Relaxed point defects in Ag3SbSe4 (Pmn21)

Each is one defect in a periodic cell, named by the atoms that it adds and removes. Nearby atoms may have rearranged, and its site needn't be the most stable one. Unless it was free, the lattice is the bulk crystal's, which may come from another functional.

Ag in place of one Se atom (Ag19Sb6Se23, charge -3), loosely relaxed in r2SCAN:
48
Lattice="0 7.4239 -7.0438 8.4263 0 -7.0438 -8.4263 -7.4239 -7.0438" pbc="T T T"
Ag -0.075 0.706 -18.78
Ag 2.109 2.592 -17.894
Se -2.016 -2.679 -16.77
Sb 0.041 -1.114 -16.774
Ag 6.35 5.235 -14.387
Se 0.026 -0.915 -14.174
Sb 4.229 1.356 -14.186
Ag 2.24 -2.522 -14.116
Sb -4.3 1.359 -14.113
Ag -2.198 -2.483 -14.041
Ag 0.292 1.548 -13.495
Se -2.125 2.537 -13.354
Se 2.4 2.935 -13.351
Se 1.457 -4.942 -13.342
Se -1.166 -4.818 -13.272
Se -4.219 -1.063 -13.255
Se 4.062 -0.925 -13.052
Sb -0.141 -1.269 -10.876
Ag 6.321 2.35 -10.917
Ag -6.133 -5.268 -10.812
Ag -2.108 -4.777 -10.833
Ag 1.875 2.222 -10.84
Ag -2.071 2.295 -10.727
Ag -4.378 -1.227 -10.591
Ag 4.327 6.129 -10.56
Ag 3.984 -1.086 -10.294
Se 2.084 4.819 -9.905
Se -2.161 4.914 -9.93
Se -6.378 -2.715 -9.766
Se -3.96 -6.228 -9.651
Se 1.845 -2.488 -9.704
Se -2.136 -2.389 -9.688
Se -0.07 0.975 -9.654
Se -4.369 1.305 -9.707
Se 4.192 1.453 -9.651
Ag 2.064 5.169 -7.308
Ag 2.242 -1.766 -7.226
Ag -2.527 -2.396 -7.1
Sb 4.42 1.643 -7.059
Ag 0.162 0.963 -6.963
Se -2.046 2.526 -6.493
Se 2.117 2.569 -6.347
Se -0.138 -1.517 -6.163
Se 4.392 -0.79 -6.202
Se -0.023 5.551 -5.825
Sb -0.009 -1.386 -3.647
Se 0.007 1.024 -2.846
Ag -0.055 0.026 -0.476

Ag in place of one Sb atom (Ag19Sb5Se24, charge -4), relaxed in r2SCAN:
48
Lattice="0 7.4239 -7.0438 8.4263 0 -7.0438 -8.4263 -7.4239 -7.0438" pbc="T T T"
Ag 2.188 2.59 -17.855
Sb -0.014 -1.306 -17.751
Se 0.106 1.086 -16.939
Ag 2.049 -2.234 -14.54
Ag -2.025 -2.433 -14.446
Ag 6.237 4.941 -14.258
Ag 0.052 0.977 -14.2
Sb -4.296 1.221 -14.174
Sb 4.223 1.261 -14.212
Ag 0.045 -6.182 -13.935
Se -2.169 2.343 -13.352
Se 2.154 2.512 -13.41
Se -2.2 -4.835 -13.339
Se -0.003 -1.445 -13.285
Se -4.081 -1.148 -13.257
Se 4.125 -1.056 -13.217
Ag -6.275 -5.215 -10.779
Ag 1.926 2.273 -10.829
Ag -1.872 -4.821 -10.682
Ag -0.025 -1.246 -10.728
Ag 6.446 2.363 -10.691
Ag -2.058 2.466 -10.689
Ag -4.111 -1.231 -10.543
Ag 4.065 -1.057 -10.542
Ag 4.018 6.372 -10.508
Se -6.311 -2.581 -10.069
Se 6.244 4.931 -10.016
Se 2.069 -2.472 -9.816
Se -0.069 1.145 -9.766
Se 2.043 4.831 -9.823
Se -4.05 -6.038 -9.684
Se -2.075 -2.491 -9.717
Se -4.235 1.269 -9.704
Se 4.182 1.469 -9.689
Ag 2.154 -2.342 -7.28
Ag -2.331 -2.531 -7.163
Ag -0.005 0.996 -7.214
Sb 4.234 1.256 -7.15
Ag 2.254 5.023 -7.188
Se -6.273 -4.678 -6.38
Se -2.124 2.448 -6.293
Se 2.135 2.439 -6.349
Se 4.228 -1.083 -6.171
Se -0.002 6.104 -6.216
Se -0.084 -1.424 -6.148
Sb -0.013 -1.288 -3.592
Se -2.155 -2.399 -2.806
Se 0.045 1.078 -2.617

Ag in place of one Sb atom (Ag19Sb5Se24, charge -2), relaxed in r2SCAN:
48
Lattice="0 7.4239 -7.0438 8.4263 0 -7.0438 -8.4263 -7.4239 -7.0438" pbc="T T T"
Sb -0.022 -1.277 -17.755
Ag 2.141 2.507 -17.841
Se 0.06 1.097 -16.88
Ag -2.057 -2.514 -14.404
Ag 2.082 -2.29 -14.426
Ag 6.203 4.964 -14.302
Sb 4.195 1.244 -14.209
Sb -4.222 1.279 -14.18
Ag 0.053 0.98 -14.135
Ag 0.067 -6.254 -13.996
Se 2.126 2.514 -13.402
Se -2.175 -4.915 -13.343
Se -0.031 -1.461 -13.291
Se -4.076 -1.077 -13.289
Se -2.117 2.415 -13.329
Ag -6.333 -5.179 -10.764
Ag 1.906 2.331 -10.786
Ag -1.922 -4.809 -10.66
Ag -0.011 -1.301 -10.747
Ag 6.397 2.372 -10.742
Ag -4.255 -1.178 -10.573
Ag 4.038 -1.088 -10.588
Ag -1.946 2.446 -10.621
Ag 4.053 6.357 -10.499
Se -6.376 -2.574 -9.983
Se 6.286 4.935 -9.982
Se 2.063 -2.516 -9.815
Se -2.118 -2.38 -9.829
Se 2.022 4.858 -9.826
Se -4.091 -6.016 -9.696
Se -0.027 1.029 -9.707
Se -4.196 1.324 -9.698
Se 4.163 1.427 -9.692
Ag -2.18 -2.522 -7.27
Ag 2.211 -2.339 -7.283
Sb 4.213 1.263 -7.156
Ag 2.251 5.081 -7.2
Ag 0.071 1.06 -7.143
Se -6.246 -4.769 -6.371
Se -2.161 2.461 -6.334
Se 2.158 2.515 -6.332
Se -0.036 -1.387 -6.158
Se -4.234 -1.094 -6.232
Se 4.233 -1.055 -6.16
Se -0.022 6.056 -6.209
Sb -0.033 -1.288 -3.621
Se -2.163 -2.424 -2.843
Se -0.004 1.055 -2.664

Ag in place of one Sb atom (Ag19Sb5Se24, charge -3, atomic moments summing to 0.8 μB), relaxed in r2SCAN:
48
Lattice="0 7.4239 -7.0438 8.4263 0 -7.0438 -8.4263 -7.4239 -7.0438" pbc="T T T"
Ag 2.165 2.507 -17.851
Sb -0.022 -1.296 -17.745
Se 0.089 1.075 -16.878
Ag 2.086 -2.23 -14.462
Ag -2.048 -2.504 -14.425
Ag 6.204 4.969 -14.303
Sb 4.204 1.24 -14.208
Sb -4.258 1.264 -14.17
Ag 0.077 0.967 -14.125
Ag 0.064 -6.229 -13.96
Se 2.154 2.533 -13.417
Se -2.195 -4.901 -13.343
Se -0.031 -1.475 -13.283
Se -4.076 -1.103 -13.288
Se -2.136 2.379 -13.339
Ag -6.309 -5.202 -10.772
Ag 1.901 2.292 -10.821
Ag -1.864 -4.84 -10.677
Ag -0.011 -1.265 -10.729
Ag 6.422 2.356 -10.732
Ag -1.981 2.473 -10.664
Ag -4.206 -1.192 -10.575
Ag 4.013 -1.063 -10.551
Ag 4.038 6.37 -10.486
Se -6.36 -2.582 -10.005
Se 6.27 4.925 -9.997
Se 2.053 -2.525 -9.815
Se -2.106 -2.441 -9.803
Se 2.024 4.846 -9.838
Se -4.071 -6.019 -9.683
Se -0.057 1.089 -9.71
Se -4.193 1.307 -9.697
Se 4.164 1.461 -9.696
Ag 2.183 -2.306 -7.292
Ag -2.221 -2.542 -7.246
Sb 4.215 1.25 -7.161
Ag 2.246 5.081 -7.214
Ag 0.041 1.053 -7.139
Se -6.262 -4.714 -6.373
Se -2.157 2.465 -6.327
Se 2.157 2.497 -6.338
Se -0.05 -1.401 -6.157
Se -4.228 -1.08 -6.205
Se 4.23 -1.065 -6.154
Se -0.02 6.066 -6.208
Sb -0.034 -1.292 -3.619
Se -2.181 -2.394 -2.839
Se 0.016 1.056 -2.644

Ag in place of one Sb atom (Ag19Sb5Se24, charge -5, atomic moments summing to 0.7 μB), loosely relaxed in r2SCAN:
48
Lattice="0 7.4239 -7.0438 8.4263 0 -7.0438 -8.4263 -7.4239 -7.0438" pbc="T T T"
Ag 2.276 2.639 -17.886
Sb -0.022 -1.305 -17.744
Se 0.175 1.105 -16.971
Ag -2.02 -2.495 -14.493
Ag 2.047 -2.14 -14.533
Ag 0.098 0.907 -14.244
Sb -4.312 1.232 -14.159
Sb 4.19 1.272 -14.215
Ag 6.254 4.895 -14.247
Ag 0.02 -6.132 -13.889
Se -2.138 2.3 -13.382
Se 2.067 2.516 -13.382
Se -2.243 -4.852 -13.28
Se -0.045 -1.482 -13.272
Se -4.066 -1.169 -13.308
Ag -6.27 -5.176 -10.776
Ag 1.973 2.26 -10.807
Ag -0.001 -1.21 -10.706
Ag 6.51 2.353 -10.681
Ag -2.049 2.498 -10.736
Ag -1.833 -4.828 -10.606
Ag -4.104 -1.236 -10.619
Ag 4.034 -1.027 -10.556
Ag 3.989 6.369 -10.528
Se -6.295 -2.558 -10.062
Se 6.216 4.923 -10.048
Se 2.072 -2.462 -9.788
Se -4.19 1.25 -9.767
Se -0.066 1.189 -9.776
Se 2.029 4.834 -9.792
Se -4.065 -6.057 -9.67
Se -2.081 -2.484 -9.732
Se 4.227 1.495 -9.717
Ag 2.128 -2.363 -7.253
Ag -2.334 -2.553 -7.188
Ag -0.05 0.958 -7.238
Sb 4.194 1.228 -7.143
Ag 2.23 5.003 -7.145
Se -6.298 -4.626 -6.412
Se -2.096 2.435 -6.264
Se 2.068 2.436 -6.335
Se -4.278 -1.078 -6.167
Se 4.23 -1.14 -6.153
Se -0.016 6.136 -6.216
Se -0.101 -1.433 -6.138
Sb -0.018 -1.276 -3.579
Se -2.177 -2.375 -2.798
Se 0.084 1.087 -2.563

Ag in place of one Sb atom (Ag19Sb5Se24, charge -1, atomic moments summing to 0.8 μB), relaxed in r2SCAN:
48
Lattice="0 7.4239 -7.0438 8.4263 0 -7.0438 -8.4263 -7.4239 -7.0438" pbc="T T T"
Ag 2.121 2.473 -17.844
Sb -0.021 -1.284 -17.738
Se -2.121 -2.504 -16.976
Se 0.045 1.091 -16.867
Ag -2.069 -2.474 -14.355
Ag 2.072 -2.243 -14.343
Ag 6.219 4.96 -14.321
Ag 0.048 1.046 -14.154
Sb 4.201 1.249 -14.218
Sb -4.228 1.29 -14.182
Ag 0.058 -6.271 -14.008
Se 2.142 2.525 -13.389
Se -2.169 -4.913 -13.339
Se -4.109 -1.059 -13.277
Se -2.13 2.448 -13.341
Se -0.056 -1.362 -13.244
Ag -6.366 -5.141 -10.774
Ag 1.926 2.359 -10.776
Ag 6.41 2.379 -10.774
Ag -1.973 -4.872 -10.654
Ag 0.02 -1.382 -10.694
Ag -1.941 2.429 -10.654
Ag -4.272 -1.189 -10.577
Ag 4.05 -1.073 -10.589
Ag 4.081 6.336 -10.533
Se -6.39 -2.568 -9.898
Se -2.138 -2.428 -9.864
Se 2.111 -2.545 -9.805
Se -0.007 1.005 -9.778
Se 2.033 4.868 -9.825
Se -4.14 -6.04 -9.692
Se -4.186 1.314 -9.701
Se 4.186 1.426 -9.687
Ag -2.188 -2.509 -7.307
Ag 2.22 -2.346 -7.262
Ag 0.062 1.074 -7.189
Sb 4.217 1.279 -7.152
Ag 2.238 5.08 -7.196
Se -6.262 -4.784 -6.373
Se -2.135 2.457 -6.361
Se 2.14 2.518 -6.344
Se -0.043 -1.388 -6.184
Se -4.207 -1.094 -6.225
Se 4.257 -1.048 -6.18
Se -0.025 6.048 -6.19
Sb -0.018 -1.298 -3.643
Se -2.138 -2.439 -2.86
Se -0.009 1.035 -2.675

Sb in place of one Se atom (Ag18Sb7Se23, charge -1), loosely relaxed in r2SCAN:
48
Lattice="0 7.4239 -7.0438 8.4263 0 -7.0438 -8.4263 -7.4239 -7.0438" pbc="T T T"
Sb 0.002 -1.259 -17.856
Ag 2.061 2.557 -17.868
Se 0.058 1.061 -16.892
Ag 2.527 -1.697 -14.8
Ag -2.399 -2.505 -14.588
Ag 0.523 0.576 -14.253
Ag 6.263 5.097 -14.349
Sb 4.277 1.361 -14.241
Sb -4.37 1.392 -13.983
Ag 0.071 -5.973 -13.874
Se -1.906 2.059 -13.502
Sb -0.008 -1.962 -13.444
Se 2.16 2.507 -13.402
Se -2.344 -4.886 -13.327
Se 1.725 -4.02 -13.33
Se -4.117 -1.081 -13.281
Ag -1.963 2.349 -10.93
Ag 2.022 2.194 -10.808
Ag 6.526 2.358 -10.823
Ag -2.007 -4.942 -10.671
Sb 0.026 -1.325 -10.644
Ag -4.283 -1.095 -10.568
Ag 4.1 -1.052 -10.554
Ag 4.016 6.368 -10.402
Se -6.419 -2.644 -10.099
Se 6.31 4.94 -10.123
Se -2.155 4.873 -9.911
Se -2.091 -2.456 -9.756
Se -4.192 1.436 -9.751
Se 1.992 4.778 -9.834
Se -0.045 1.02 -9.691
Se 4.266 1.444 -9.657
Se 2.066 -2.459 -9.613
Se -4.152 -6.036 -9.541
Ag -2.154 -2.861 -7.162
Ag 2.207 5.08 -7.203
Sb 4.119 1.235 -7.119
Ag 2.136 -2.262 -6.999
Ag 0.016 0.997 -6.992
Se -2.089 2.576 -6.395
Se 2.06 2.499 -6.312
Se 0.002 6.279 -6.297
Se -3.958 -0.952 -6.221
Se -0.156 -1.44 -6.086
Se 4.261 -1.07 -6.104
Ag 2.077 2.067 -3.706
Sb -0.048 -1.339 -3.559
Se -0.044 0.98 -2.565

Sb in place of one Ag atom (Ag17Sb7Se24, charge +2), loosely relaxed in r2SCAN:
48
Lattice="0 7.4239 -7.0438 8.4263 0 -7.0438 -8.4263 -7.4239 -7.0438" pbc="T T T"
Sb 0.007 -1.49 -17.755
Se -0.109 0.815 -16.646
Ag -2.213 -2.529 -14.383
Ag 6.227 4.935 -14.352
Ag 2.13 -2.288 -14.337
Sb -4.108 1.209 -14.284
Sb 4.108 1.316 -14.17
Ag 0.07 -6.397 -14.046
Ag 0.095 1.074 -13.858
Se -2.111 2.534 -13.528
Se -2.116 -4.974 -13.399
Se -4.11 -1.076 -13.278
Se 2.109 2.622 -13.326
Se -0.062 -1.449 -13.192
Ag 6.471 2.304 -10.851
Ag -1.886 2.455 -10.939
Ag -6.339 -5.182 -10.827
Ag -1.88 -5.023 -10.781
Sb 1.788 -4.837 -10.69
Sb -0.038 -1.233 -10.666
Ag 1.906 2.256 -10.693
Ag -4.335 -0.968 -10.595
Ag 4.34 -0.968 -10.618
Ag 4.162 6.294 -10.561
Se -6.298 -2.604 -9.877
Se -2.1 -2.491 -9.943
Se 2.071 4.841 -9.889
Se 6.322 4.804 -9.941
Se -2.06 4.911 -9.907
Se -4.116 -6.058 -9.754
Se -4.298 1.612 -9.817
Se 2.175 -2.253 -9.726
Se 4.219 1.485 -9.682
Se -0.164 1.051 -9.633
Ag -2.284 -2.385 -7.354
Ag 2.22 5.152 -7.302
Sb 4.209 1.27 -7.154
Ag 2.168 -2.232 -7.085
Ag 0.105 1.099 -6.871
Se -6.221 -4.919 -6.392
Se -2.188 2.45 -6.426
Se 2.181 2.597 -6.365
Se -4.225 -1.037 -6.251
Se -0.116 -1.408 -6.155
Se 4.317 -1.058 -6.209
Se -0.013 5.955 -6.188
Sb 0.034 -1.297 -3.624
Se 0.02 1.036 -2.681
